Relaxed structures from a DFT study of these cases:
- the reaction Sn(acac)2* + Hacac(g) → Sn(acac)3* + H* (on O) at a top Sn atom (originally bonded to 5 O) on bare rutile SnO2(110)
- a top Sn atom (originally bonded to 5 O) carrying 2 acac (the surface has 2 H on its O atoms) on bare rutile SnO2(110)
- a top Sn atom (originally bonded to 5 O) carrying 3 acac (the surface has 3 H on its O atoms) on bare rutile SnO2(110)

They can include metastable forms and reference structures, such as a clean host or a free molecule. Learned potentials proposed many of the starting structures, and made any amorphous part.

A slab (C15H24O102Sn48), relaxed in r2SCAN+rVV10 with the first 72 atoms held:
189
Lattice="11.7086 0 0 4.0184 10.9974 0 0 0 32.5" pbc="T T F"
O 7.163 0.916 6
O 9.784 2.749 6
O 12.405 4.582 6
O 3.318 6.415 6
O 5.939 8.248 6
O 8.56 10.081 6
Sn 5.852 0 7.164
Sn 8.473 1.833 7.164
Sn 11.095 3.666 7.164
Sn 13.716 5.498 7.164
Sn 4.628 7.331 7.164
Sn 7.25 9.164 7.164
O 9.682 0.104 7.285
O 4.644 1.728 7.286
O 12.303 1.937 7.285
O 7.265 3.561 7.286
O 3.216 3.77 7.285
O 9.886 5.394 7.286
O 5.837 5.603 7.285
O 12.507 7.226 7.286
O 8.458 7.436 7.285
O 3.42 9.059 7.286
O 11.079 9.269 7.285
O 6.041 10.892 7.286
Sn 11.706 0 7.57
Sn 2.619 1.833 7.57
Sn 5.24 3.666 7.57
Sn 7.861 5.498 7.57
Sn 10.482 7.331 7.57
Sn 13.104 9.164 7.57
O 7.163 0.916 8.616
O 9.784 2.749 8.616
O 12.405 4.582 8.616
O 3.318 6.415 8.616
O 5.939 8.248 8.616
O 8.56 10.08 8.616
O 11.706 0 9.556
O 2.619 1.833 9.556
O 5.24 3.666 9.556
O 7.861 5.499 9.556
O 10.482 7.332 9.556
O 13.103 9.165 9.556
Sn 7.163 0.916 10.634
Sn 9.784 2.749 10.634
Sn 12.405 4.582 10.634
Sn 3.317 6.415 10.634
Sn 5.939 8.248 10.634
Sn 8.56 10.081 10.634
O 9.226 0.756 10.745
O 5.099 1.077 10.744
O 11.847 2.589 10.745
O 7.72 2.91 10.744
O 2.76 4.421 10.745
O 10.341 4.743 10.744
O 5.381 6.254 10.745
O 12.962 6.576 10.744
O 8.002 8.087 10.745
O 3.875 8.409 10.744
O 10.623 9.92 10.745
O 6.496 10.242 10.744
Sn 1.308 0.916 10.898
Sn 3.929 2.749 10.898
Sn 6.551 4.582 10.898
Sn 9.172 6.415 10.898
Sn 11.793 8.248 10.898
Sn 14.414 10.081 10.898
O 11.706 0 12.166
O 2.619 1.833 12.166
O 5.24 3.666 12.166
O 7.861 5.498 12.166
O 10.482 7.331 12.166
O 13.104 9.164 12.166
O 7.179 0.947 12.724
O 9.789 2.757 12.733
O 5.895 8.253 12.723
O 8.544 10.109 12.708
O 12.413 4.577 12.759
O 3.287 6.417 12.762
Sn 5.86 0.019 13.967
Sn 8.496 1.853 14.038
Sn 11.078 3.666 14.044
Sn 4.594 7.317 14.049
Sn 7.236 9.164 13.957
O 9.65 0.157 14.124
O 4.686 1.688 14.142
Sn 13.7 5.507 14.087
O 5.787 5.664 14.106
O 8.408 7.507 14.089
O 11.036 9.343 14.081
Sn 11.697 0.005 14.228
Sn 2.623 1.839 14.223
O 12.28 1.983 14.169
O 7.305 3.519 14.161
Sn 5.239 3.685 14.221
O 3.166 3.822 14.167
O 9.913 5.36 14.151
Sn 7.853 5.516 14.24
O 12.53 7.184 14.18
Sn 10.465 7.355 14.23
O 3.448 9.009 14.176
Sn 13.09 9.173 14.224
O 6.072 10.842 14.17
O 7.167 0.906 15.329
O 5.956 8.253 15.313
O 8.563 10.088 15.299
O 9.837 2.684 15.388
O 12.388 4.536 15.392
O 3.314 6.373 15.451
O 5.245 3.724 16.232
H 11.882 4.904 16.161
O 7.776 5.613 16.24
O 10.41 7.504 16.228
O 13.045 9.236 16.232
O 11.692 -0.001 16.272
O 2.696 1.797 16.256
O 10.389 4.779 17.212
Sn 7.233 0.972 17.31
Sn 5.946 8.224 17.288
Sn 8.597 10.067 17.273
Sn 1.343 0.881 17.525
O 7.781 2.894 17.506
Sn 9.897 2.892 17.467
Sn 3.297 6.362 17.528
O 12.975 6.608 17.506
O 3.924 8.394 17.466
O 9.264 0.857 17.617
O 5.139 1.032 17.576
Sn 4.021 2.786 17.595
O 5.365 6.302 17.601
Sn 9.239 6.373 17.632
O 7.967 8.158 17.618
O 10.608 10.051 17.637
Sn 14.366 10.055 17.641
O 6.551 10.208 17.584
Sn 6.599 4.609 17.676
Sn 11.758 8.314 17.65
O 11.917 2.542 17.87
O 2.717 4.384 17.877
H 12.606 6.047 18.23
O 10.453 7.409 18.837
O 2.619 1.858 18.867
O 5.35 3.579 18.851
O 7.901 5.528 18.868
O 13.088 9.178 18.86
O 4.148 10.841 18.867
Sn 1.432 3.449 19.321
O 9.925 3.231 19.558
O 12.081 5.123 19.582
O 3.3 6.555 19.619
H 11.393 0.294 19.655
H 4.793 8.603 19.932
H 6.181 7.429 19.968
H 7.531 3.063 20.36
C 4.289 6.571 20.435
C 5.235 7.742 20.436
C 9.459 3.973 20.466
C 11.384 5.588 20.602
H 12.338 7.494 20.559
O 10.202 0.375 20.665
O 12.259 2.304 20.788
O 2.742 4.159 20.762
H 5.131 2.632 21.003
C 10.19 5.054 21.029
C 8.134 3.628 21.069
C 3.9 4.285 21.271
C 4.559 5.521 21.311
C 12.013 6.751 21.289
H 7.595 4.525 21.366
H 5.494 8.032 21.456
C 4.563 3.069 21.832
H 9.71 5.572 21.849
H 12.922 6.407 21.796
C 10.061 0.697 21.852
H 5.454 5.597 21.915
C 11.885 2.412 22.028
H 8.314 3.011 21.956
H 11.34 7.21 22.01
H 12.405 10.374 21.969
H 3.826 2.338 22.162
H 12.713 4.343 22.489
C 8.931 0.051 22.626
C 10.871 1.641 22.556
H 5.26 3.311 22.633
C 12.606 3.361 22.941
H 8.253 0.804 23.035
H 1.907 2.989 23.129
H 13.351 10.49 23.476
H 10.641 1.793 23.603
H 12.084 3.455 23.891

A slab (C15H24O102Sn48), relaxed in r2SCAN+rVV10 with the first 72 atoms held:
189
Lattice="11.7086 0 0 4.0184 10.9974 0 0 0 32.5" pbc="T T F"
O 7.163 0.916 6
O 9.784 2.749 6
O 12.405 4.582 6
O 3.318 6.415 6
O 5.939 8.248 6
O 8.56 10.081 6
Sn 5.852 0 7.164
Sn 8.473 1.833 7.164
Sn 11.095 3.666 7.164
Sn 13.716 5.498 7.164
Sn 4.628 7.331 7.164
Sn 7.25 9.164 7.164
O 9.682 0.104 7.285
O 4.644 1.728 7.286
O 12.303 1.937 7.285
O 7.265 3.561 7.286
O 3.216 3.77 7.285
O 9.886 5.394 7.286
O 5.837 5.603 7.285
O 12.507 7.226 7.286
O 8.458 7.436 7.285
O 3.42 9.059 7.286
O 11.079 9.269 7.285
O 6.041 10.892 7.286
Sn 11.706 0 7.57
Sn 2.619 1.833 7.57
Sn 5.24 3.666 7.57
Sn 7.861 5.498 7.57
Sn 10.482 7.331 7.57
Sn 13.104 9.164 7.57
O 7.163 0.916 8.616
O 9.784 2.749 8.616
O 12.405 4.582 8.616
O 3.318 6.415 8.616
O 5.939 8.248 8.616
O 8.56 10.08 8.616
O 11.706 0 9.556
O 2.619 1.833 9.556
O 5.24 3.666 9.556
O 7.861 5.499 9.556
O 10.482 7.332 9.556
O 13.103 9.165 9.556
Sn 7.163 0.916 10.634
Sn 9.784 2.749 10.634
Sn 12.405 4.582 10.634
Sn 3.317 6.415 10.634
Sn 5.939 8.248 10.634
Sn 8.56 10.081 10.634
O 9.226 0.756 10.745
O 5.099 1.077 10.744
O 11.847 2.589 10.745
O 7.72 2.91 10.744
O 2.76 4.421 10.745
O 10.341 4.743 10.744
O 5.381 6.254 10.745
O 12.962 6.576 10.744
O 8.002 8.087 10.745
O 3.875 8.409 10.744
O 10.623 9.92 10.745
O 6.496 10.242 10.744
Sn 1.308 0.916 10.898
Sn 3.929 2.749 10.898
Sn 6.551 4.582 10.898
Sn 9.172 6.415 10.898
Sn 11.793 8.248 10.898
Sn 14.414 10.081 10.898
O 11.706 0 12.166
O 2.619 1.833 12.166
O 5.24 3.666 12.166
O 7.861 5.498 12.166
O 10.482 7.331 12.166
O 13.104 9.164 12.166
O 7.179 0.946 12.723
O 9.79 2.756 12.732
O 5.895 8.253 12.725
O 8.543 10.108 12.708
O 12.414 4.576 12.76
O 3.288 6.418 12.764
Sn 5.86 0.017 13.965
Sn 8.496 1.852 14.036
Sn 11.079 3.666 14.042
Sn 7.235 9.164 13.961
O 9.647 0.154 14.126
O 4.688 1.687 14.136
Sn 13.701 5.508 14.089
O 5.788 5.664 14.107
Sn 4.594 7.316 14.052
O 8.409 7.507 14.092
O 11.038 9.342 14.087
Sn 11.694 0.004 14.225
Sn 2.625 1.84 14.217
O 12.28 1.982 14.169
O 7.307 3.519 14.159
Sn 5.24 3.684 14.217
O 3.167 3.824 14.164
O 9.914 5.36 14.152
Sn 7.854 5.516 14.239
O 12.53 7.183 14.181
Sn 10.465 7.354 14.236
O 3.447 9.008 14.18
Sn 13.09 9.17 14.228
O 6.07 10.841 14.174
O 7.167 0.903 15.325
O 5.953 8.252 15.317
O 8.568 10.084 15.3
O 9.84 2.682 15.383
O 12.385 4.539 15.392
O 3.31 6.377 15.458
O 2.707 1.803 16.242
O 5.247 3.724 16.225
H 11.878 4.9 16.164
O 7.781 5.616 16.238
O 10.418 7.503 16.238
O 13.05 9.221 16.243
O 11.679 0.001 16.27
O 10.385 4.778 17.219
Sn 7.232 0.974 17.305
Sn 5.95 8.221 17.295
Sn 8.598 10.066 17.275
Sn 1.354 0.885 17.497
O 7.787 2.894 17.485
Sn 9.907 2.885 17.46
Sn 3.305 6.351 17.537
O 12.987 6.62 17.543
O 3.927 8.391 17.509
O 6.551 10.207 17.549
O 9.261 0.851 17.611
O 5.143 1.031 17.566
Sn 4.029 2.788 17.592
O 5.369 6.296 17.578
Sn 9.24 6.373 17.637
O 7.97 8.158 17.63
O 10.61 10.05 17.644
Sn 14.37 10.056 17.641
Sn 6.605 4.604 17.663
Sn 11.763 8.319 17.672
O 11.937 2.559 17.827
O 2.721 4.379 17.886
H 12.61 6.036 18.244
O 2.64 1.851 18.847
O 5.364 3.573 18.846
O 4.093 10.953 18.832
O 7.896 5.524 18.868
O 10.457 7.404 18.85
O 13.093 9.209 18.882
Sn 1.422 3.413 19.316
O 9.874 3.128 19.552
O 12.042 5.072 19.556
O 3.333 6.474 19.643
H 4.526 10.792 19.717
H 5.005 8.378 19.872
H 6.309 7.114 19.962
H 7.381 3.306 20.366
C 4.346 6.413 20.425
C 5.378 7.501 20.4
C 9.428 3.896 20.456
C 11.33 5.55 20.551
H 12.437 7.376 20.564
O 5.786 10.528 20.686
O 12.274 2.236 20.78
O 2.64 4.121 20.836
C 10.123 5.021 20.961
H 4.374 2.14 21.068
C 8.151 3.483 21.119
C 3.838 4.163 21.284
C 4.577 5.343 21.291
C 11.953 6.697 21.267
H 5.627 7.817 21.415
H 8.332 2.536 21.639
C 4.411 2.905 21.848
H 7.795 4.226 21.831
H 5.515 5.349 21.83
H 9.631 5.556 21.761
C 6.101 10.884 21.832
H 12.746 6.303 21.915
H 11.229 7.241 21.869
H 7.604 9.353 21.885
C 0.873 2.088 22.037
H 5.438 3.032 22.183
C 1.529 0.992 22.551
C 7.167 10.09 22.557
H 3.781 2.553 22.67
H 12.652 4.119 22.677
H 11.095 3.345 22.891
H 7.948 10.749 22.941
C 12.171 3.184 22.973
H 6.729 9.58 23.419
H 1.757 1.026 23.61
H 12.428 2.959 24.007

A slab (C15H24O102Sn48), relaxed in r2SCAN+rVV10 with the first 72 atoms held:
189
Lattice="11.7086 0 0 4.0184 10.9974 0 0 0 32.5" pbc="T T F"
O 7.163 0.916 6
O 9.784 2.749 6
O 12.405 4.582 6
O 3.318 6.415 6
O 5.939 8.248 6
O 8.56 10.081 6
Sn 5.852 0 7.164
Sn 8.473 1.833 7.164
Sn 11.095 3.666 7.164
Sn 13.716 5.498 7.164
Sn 4.628 7.331 7.164
Sn 7.25 9.164 7.164
O 9.682 0.104 7.285
O 4.644 1.728 7.286
O 12.303 1.937 7.285
O 7.265 3.561 7.286
O 3.216 3.77 7.285
O 9.886 5.394 7.286
O 5.837 5.603 7.285
O 12.507 7.226 7.286
O 8.458 7.436 7.285
O 3.42 9.059 7.286
O 11.079 9.269 7.285
O 6.041 10.892 7.286
Sn 11.706 0 7.57
Sn 2.619 1.833 7.57
Sn 5.24 3.666 7.57
Sn 7.861 5.498 7.57
Sn 10.482 7.331 7.57
Sn 13.104 9.164 7.57
O 7.163 0.916 8.616
O 9.784 2.749 8.616
O 12.405 4.582 8.616
O 3.318 6.415 8.616
O 5.939 8.248 8.616
O 8.56 10.08 8.616
O 11.706 0 9.556
O 2.619 1.833 9.556
O 5.24 3.666 9.556
O 7.861 5.499 9.556
O 10.482 7.332 9.556
O 13.103 9.165 9.556
Sn 7.163 0.916 10.634
Sn 9.784 2.749 10.634
Sn 12.405 4.582 10.634
Sn 3.317 6.415 10.634
Sn 5.939 8.248 10.634
Sn 8.56 10.081 10.634
O 9.226 0.756 10.745
O 5.099 1.077 10.744
O 11.847 2.589 10.745
O 7.72 2.91 10.744
O 2.76 4.421 10.745
O 10.341 4.743 10.744
O 5.381 6.254 10.745
O 12.962 6.576 10.744
O 8.002 8.087 10.745
O 3.875 8.409 10.744
O 10.623 9.92 10.745
O 6.496 10.242 10.744
Sn 1.308 0.916 10.898
Sn 3.929 2.749 10.898
Sn 6.551 4.582 10.898
Sn 9.172 6.415 10.898
Sn 11.793 8.248 10.898
Sn 14.414 10.081 10.898
O 11.706 0 12.166
O 2.619 1.833 12.166
O 5.24 3.666 12.166
O 7.861 5.498 12.166
O 10.482 7.331 12.166
O 13.104 9.164 12.166
O 7.206 0.909 12.726
O 3.319 6.391 12.743
O 5.924 8.223 12.728
O 8.565 10.067 12.712
O 9.823 2.726 12.751
O 12.419 4.556 12.768
Sn 4.611 7.306 14.045
Sn 7.246 9.146 13.972
Sn 9.886 10.994 13.965
O 4.693 1.661 14.09
Sn 8.508 1.842 14.054
O 7.322 3.504 14.081
Sn 11.102 3.649 14.08
O 9.94 5.346 14.143
Sn 2.026 5.49 14.068
O 12.526 7.156 14.124
O 8.418 7.481 14.148
O 3.457 8.999 14.1
O 6.081 10.825 14.118
O 9.656 0.143 14.186
Sn 2.645 1.811 14.224
O 12.287 1.961 14.235
Sn 5.267 3.651 14.224
O 3.199 3.799 14.188
Sn 7.877 5.48 14.228
O 5.807 5.648 14.167
Sn 10.481 7.323 14.241
Sn 13.109 9.136 14.201
O 11.042 9.317 14.151
Sn 4.022 10.971 14.223
O 7.122 0.929 15.32
O 5.938 8.278 15.335
O 8.542 10.093 15.313
O 9.764 2.812 15.419
O 12.397 4.617 15.393
O 3.27 6.484 15.405
O 5.405 3.552 16.221
H 12.771 4.21 16.206
O 7.897 5.451 16.24
O 13.118 9.052 16.201
O 2.759 1.671 16.252
O 10.423 7.378 16.275
O 4.073 10.811 16.258
O 9.207 0.736 17.327
Sn 7.187 0.932 17.301
O 2.786 4.392 17.274
Sn 5.899 8.215 17.315
Sn 8.52 10.115 17.292
Sn 1.279 0.933 17.494
O 11.842 2.515 17.466
Sn 9.896 2.769 17.516
Sn 3.245 6.292 17.493
O 5.362 6.28 17.475
Sn 3.972 2.838 17.567
O 7.798 2.843 17.633
Sn 9.124 6.375 17.632
O 7.956 8.167 17.599
Sn 11.796 8.273 17.598
O 10.555 9.968 17.564
Sn 14.358 10.018 17.578
O 5.12 1.033 17.669
Sn 6.572 4.562 17.688
O 3.894 8.348 17.653
O 6.482 10.206 17.693
O 10.419 4.75 17.889
O 12.932 6.557 17.883
O 13.003 9.301 18.825
O 11.665 0.003 18.907
O 2.545 1.904 18.863
O 5.246 3.65 18.867
O 7.789 5.583 18.871
O 10.538 7.234 18.859
H 2.005 2.675 19.152
Sn 11.74 5.609 19.333
H 11.163 0.697 19.377
O 9.855 2.176 19.57
O 3.333 6.235 19.586
H 7.005 1.659 19.885
O 13.156 4.212 19.882
H 8.166 0.26 19.97
H 9.555 10.244 20.003
H 5.967 6.032 20.293
C 7.84 1.197 20.437
C 8.953 2.204 20.499
H 8.005 9.45 20.482
O 10.542 4.478 20.573
C 3.876 5.734 20.611
C 9.01 9.727 20.802
H 14.216 8.412 20.884
C 2.076 4.068 21.025
C 5.202 6.265 21.043
O 12.254 6.611 21.033
H 5.137 7.355 21.109
C 9.775 8.475 21.219
O 9.179 7.406 21.275
H 7.436 0.981 21.427
H 1.763 2.007 21.381
C 3.22 4.748 21.384
C 12.25 7.864 21.434
C 11.17 8.699 21.534
C 9 3.089 21.563
C 9.883 4.19 21.609
H 8.935 10.44 21.628
C 13.615 8.367 21.795
H 11.421 9.723 21.78
C 1.564 2.958 21.886
H 12.19 3.037 21.99
H 5.528 5.861 21.999
H 3.696 4.448 22.307
H 13.584 9.355 22.253
H 8.32 2.941 22.391
H 14.092 7.661 22.48
H 9.676 6.004 22.635
C 10.045 4.995 22.848
H 2.039 2.94 22.865
H 11.11 5.105 23.067
H 9.524 4.553 23.695

A slab (C15H24O102Sn48), relaxed in r2SCAN+rVV10 with the first 72 atoms held:
189
Lattice="11.7086 0 0 4.0184 10.9974 0 0 0 32.5" pbc="T T F"
O 7.163 0.916 6
O 9.784 2.749 6
O 12.405 4.582 6
O 3.318 6.415 6
O 5.939 8.248 6
O 8.56 10.081 6
Sn 5.852 0 7.164
Sn 8.473 1.833 7.164
Sn 11.095 3.666 7.164
Sn 13.716 5.498 7.164
Sn 4.628 7.331 7.164
Sn 7.25 9.164 7.164
O 9.682 0.104 7.285
O 4.644 1.728 7.286
O 12.303 1.937 7.285
O 7.265 3.561 7.286
O 3.216 3.77 7.285
O 9.886 5.394 7.286
O 5.837 5.603 7.285
O 12.507 7.226 7.286
O 8.458 7.436 7.285
O 3.42 9.059 7.286
O 11.079 9.269 7.285
O 6.041 10.892 7.286
Sn 11.706 0 7.57
Sn 2.619 1.833 7.57
Sn 5.24 3.666 7.57
Sn 7.861 5.498 7.57
Sn 10.482 7.331 7.57
Sn 13.104 9.164 7.57
O 7.163 0.916 8.616
O 9.784 2.749 8.616
O 12.405 4.582 8.616
O 3.318 6.415 8.616
O 5.939 8.248 8.616
O 8.56 10.08 8.616
O 11.706 0 9.556
O 2.619 1.833 9.556
O 5.24 3.666 9.556
O 7.861 5.499 9.556
O 10.482 7.332 9.556
O 13.103 9.165 9.556
Sn 7.163 0.916 10.634
Sn 9.784 2.749 10.634
Sn 12.405 4.582 10.634
Sn 3.317 6.415 10.634
Sn 5.939 8.248 10.634
Sn 8.56 10.081 10.634
O 9.226 0.756 10.745
O 5.099 1.077 10.744
O 11.847 2.589 10.745
O 7.72 2.91 10.744
O 2.76 4.421 10.745
O 10.341 4.743 10.744
O 5.381 6.254 10.745
O 12.962 6.576 10.744
O 8.002 8.087 10.745
O 3.875 8.409 10.744
O 10.623 9.92 10.745
O 6.496 10.242 10.744
Sn 1.308 0.916 10.898
Sn 3.929 2.749 10.898
Sn 6.551 4.582 10.898
Sn 9.172 6.415 10.898
Sn 11.793 8.248 10.898
Sn 14.414 10.081 10.898
O 11.706 0 12.166
O 2.619 1.833 12.166
O 5.24 3.666 12.166
O 7.861 5.498 12.166
O 10.482 7.331 12.166
O 13.104 9.164 12.166
O 7.151 0.917 12.724
O 9.799 2.748 12.716
O 12.411 4.56 12.746
O 3.3 6.41 12.714
O 5.944 8.278 12.717
O 8.549 10.101 12.737
Sn 8.477 1.84 13.981
Sn 11.082 3.665 14.026
Sn 13.705 5.505 14.019
Sn 4.625 7.331 13.959
Sn 7.262 9.176 14.026
Sn 9.864 10.995 14.027
O 9.647 0.156 14.131
O 7.304 3.512 14.132
O 9.916 5.343 14.149
O 5.794 5.662 14.099
O 12.54 7.173 14.139
O 8.416 7.495 14.13
O 3.454 9.006 14.135
O 11.039 9.327 14.123
O 4.679 1.685 14.166
Sn 2.626 1.841 14.246
O 12.278 1.988 14.197
Sn 5.243 3.68 14.231
O 3.166 3.825 14.162
Sn 7.855 5.504 14.243
Sn 10.473 7.34 14.25
Sn 13.095 9.164 14.226
O 6.074 10.852 14.195
Sn 15.716 10.994 14.232
O 7.182 0.928 15.315
O 9.801 2.706 15.325
O 3.34 6.402 15.315
O 5.92 8.238 15.298
O 12.403 4.566 15.385
O 8.565 10.087 15.39
H 11.991 5.026 16.149
O 5.262 3.702 16.245
O 13.087 9.169 16.234
O 2.672 1.858 16.307
O 7.789 5.542 16.252
O 10.489 7.34 16.255
O 15.692 10.949 16.273
Sn 7.23 0.928 17.294
Sn 9.907 2.818 17.339
Sn 3.246 6.466 17.306
Sn 5.932 8.229 17.271
Sn 8.597 10.043 17.441
Sn 1.29 0.928 17.541
O 10.334 4.71 17.504
O 7.934 8.103 17.514
O 3.917 8.402 17.544
O 10.657 9.987 17.526
O 6.502 10.209 17.518
O 9.243 0.816 17.64
O 5.181 1.033 17.566
Sn 4.047 2.748 17.641
O 7.809 2.858 17.584
O 5.284 6.308 17.635
O 13.051 6.579 17.637
Sn 14.345 10.046 17.622
O 2.886 4.471 17.728
Sn 6.59 4.596 17.698
Sn 9.208 6.354 17.671
Sn 11.824 8.186 17.701
O 11.765 2.427 17.855
H 1.93 4.365 17.874
O 2.677 1.748 18.896
O 5.358 3.57 18.877
O 7.825 5.57 18.909
O 10.361 7.49 18.865
O 13.077 9.235 18.902
O 4.172 10.73 18.863
H 11.673 5.57 19.519
H 0.097 0.048 19.785
H 9.189 9.079 19.841
H 7.267 7.598 19.915
C 8.561 9.97 19.956
H 11.221 10.405 19.95
H 5.628 8.354 20.121
H 7.029 1.197 20.214
C 5.201 0.15 20.442
C 6.675 8.344 20.448
C 7.218 9.741 20.394
C 6.696 0.195 20.51
O 1.349 3.608 20.624
C 11.538 5.373 20.586
H 9.69 0.132 20.802
C 11.85 3.947 20.827
H 10.517 5.639 20.848
O 6.443 10.631 20.827
O 4.607 1.151 20.902
Sn 2.474 1.826 20.879
H 6.137 4.465 21.008
O 0.472 1.096 21.138
H 12.253 6.011 21.108
C 10.84 3.052 21.223
O 3.718 3.507 21.173
C 11.048 1.695 21.338
H 9.846 3.444 21.391
H 6.642 8.051 21.502
H 6.973 0.088 21.563
H 5.048 5.689 21.603
C 9.921 0.769 21.666
H 9.025 1.318 21.946
C 5.551 4.76 21.883
C 4.521 3.708 22.125
H 10.221 0.102 22.477
H 6.193 4.93 22.745
O 2.545 1.652 22.928
C 4.459 3.023 23.359
C 3.494 2.091 23.696
H 5.186 3.283 24.116
H 3.587 0.415 24.994
C 3.46 1.497 25.069
H 2.476 1.67 25.509
H 4.228 1.911 25.717

A slab (C15H24O102Sn48), relaxed in r2SCAN+rVV10 with the first 72 atoms held:
189
Lattice="11.7086 0 0 4.0184 10.9974 0 0 0 32.5" pbc="T T F"
O 7.163 0.916 6
O 9.784 2.749 6
O 12.405 4.582 6
O 3.318 6.415 6
O 5.939 8.248 6
O 8.56 10.081 6
Sn 5.852 0 7.164
Sn 8.473 1.833 7.164
Sn 11.095 3.666 7.164
Sn 13.716 5.498 7.164
Sn 4.628 7.331 7.164
Sn 7.25 9.164 7.164
O 9.682 0.104 7.285
O 4.644 1.728 7.286
O 12.303 1.937 7.285
O 7.265 3.561 7.286
O 3.216 3.77 7.285
O 9.886 5.394 7.286
O 5.837 5.603 7.285
O 12.507 7.226 7.286
O 8.458 7.436 7.285
O 3.42 9.059 7.286
O 11.079 9.269 7.285
O 6.041 10.892 7.286
Sn 11.706 0 7.57
Sn 2.619 1.833 7.57
Sn 5.24 3.666 7.57
Sn 7.861 5.498 7.57
Sn 10.482 7.331 7.57
Sn 13.104 9.164 7.57
O 7.163 0.916 8.616
O 9.784 2.749 8.616
O 12.405 4.582 8.616
O 3.318 6.415 8.616
O 5.939 8.248 8.616
O 8.56 10.08 8.616
O 11.706 0 9.556
O 2.619 1.833 9.556
O 5.24 3.666 9.556
O 7.861 5.499 9.556
O 10.482 7.332 9.556
O 13.103 9.165 9.556
Sn 7.163 0.916 10.634
Sn 9.784 2.749 10.634
Sn 12.405 4.582 10.634
Sn 3.317 6.415 10.634
Sn 5.939 8.248 10.634
Sn 8.56 10.081 10.634
O 9.226 0.756 10.745
O 5.099 1.077 10.744
O 11.847 2.589 10.745
O 7.72 2.91 10.744
O 2.76 4.421 10.745
O 10.341 4.743 10.744
O 5.381 6.254 10.745
O 12.962 6.576 10.744
O 8.002 8.087 10.745
O 3.875 8.409 10.744
O 10.623 9.92 10.745
O 6.496 10.242 10.744
Sn 1.308 0.916 10.898
Sn 3.929 2.749 10.898
Sn 6.551 4.582 10.898
Sn 9.172 6.415 10.898
Sn 11.793 8.248 10.898
Sn 14.414 10.081 10.898
O 11.706 0 12.166
O 2.619 1.833 12.166
O 5.24 3.666 12.166
O 7.861 5.498 12.166
O 10.482 7.331 12.166
O 13.104 9.164 12.166
O 7.187 0.949 12.728
O 12.411 4.571 12.727
O 5.893 8.247 12.723
O 8.542 10.108 12.709
O 9.816 2.774 12.761
O 3.276 6.403 12.762
Sn 5.863 0.015 13.963
Sn 8.51 1.868 14.037
Sn 4.581 7.307 14.036
Sn 7.234 9.16 13.954
O 9.651 0.166 14.128
O 4.693 1.678 14.146
Sn 11.125 3.694 14.088
Sn 13.675 5.481 14.094
O 5.791 5.66 14.109
O 8.412 7.509 14.103
O 11.022 9.337 14.097
Sn 11.696 0.003 14.225
Sn 2.628 1.833 14.222
O 12.286 1.978 14.198
O 7.307 3.52 14.175
Sn 5.238 3.68 14.219
O 3.177 3.805 14.165
O 9.892 5.356 14.165
Sn 7.848 5.519 14.234
O 12.537 7.208 14.163
Sn 10.477 7.337 14.225
O 3.442 9.009 14.188
Sn 13.083 9.183 14.225
O 6.071 10.834 14.171
O 7.171 0.906 15.328
O 5.951 8.243 15.308
O 8.558 10.084 15.305
O 9.839 2.693 15.431
O 12.332 4.679 15.399
O 3.346 6.343 15.435
O 5.245 3.706 16.237
O 7.781 5.602 16.248
O 10.408 7.431 16.238
O 12.995 9.275 16.235
O 2.703 1.771 16.256
O 15.687 10.993 16.275
H 11.043 4.848 16.599
H 12.65 5.912 16.679
Sn 7.203 0.928 17.303
O 10.333 4.752 17.282
O 12.977 6.588 17.32
Sn 5.912 8.225 17.277
Sn 8.572 10.074 17.274
Sn 1.322 0.884 17.521
Sn 9.868 2.768 17.495
O 7.776 2.856 17.52
Sn 3.283 6.34 17.508
O 3.904 8.372 17.457
O 5.129 1.019 17.6
Sn 4.004 2.774 17.6
O 5.362 6.299 17.623
Sn 9.155 6.442 17.647
O 7.93 8.168 17.63
O 10.586 10.006 17.642
Sn 14.349 10.011 17.631
O 6.526 10.203 17.589
O 9.22 0.787 17.676
Sn 6.584 4.588 17.669
Sn 11.754 8.244 17.661
O 11.893 2.559 17.833
O 2.699 4.371 17.843
O 4.11 10.845 18.85
O 2.573 1.873 18.85
O 5.339 3.568 18.853
O 7.91 5.477 18.861
O 10.41 7.398 18.851
O 13.127 9.042 18.852
Sn 1.411 3.507 19.288
O 9.972 3.225 19.521
O 3.206 6.482 19.583
H 11.372 0.261 19.671
O 12.126 5.17 19.743
H 5.981 7.616 19.997
H 4.506 8.66 19.961
H 7.49 3.084 20.197
C 9.437 3.928 20.439
C 4.17 6.581 20.424
C 5.006 7.832 20.46
O 10.253 0.295 20.737
O 12.255 2.318 20.747
O 2.846 3.965 20.73
C 11.307 5.599 20.654
H 12.333 7.468 20.659
C 8.117 3.493 20.988
C 10.1 5.021 21.025
H 5.241 2.648 21.174
C 3.941 4.269 21.287
C 4.497 5.557 21.305
C 11.791 6.829 21.356
H 7.594 4.316 21.47
H 5.231 8.119 21.489
H 8.302 2.704 21.725
H 9.555 5.543 21.799
H 10.973 7.381 21.813
C 10.143 0.655 21.919
H 5.354 5.715 21.947
C 11.91 2.441 21.99
C 4.672 3.151 21.963
H 12.501 6.53 22.138
H 12.424 10.421 22.101
H 3.971 2.429 22.38
H 12.798 4.372 22.353
C 10.938 1.646 22.567
H 5.368 3.501 22.724
C 13.09 10.983 22.754
C 12.619 3.432 22.868
H 1.891 3.032 23.137
H 8.508 0.706 23.35
H 13.562 10.289 23.455
H 10.73 1.825 23.614
H 12.055 3.615 23.78
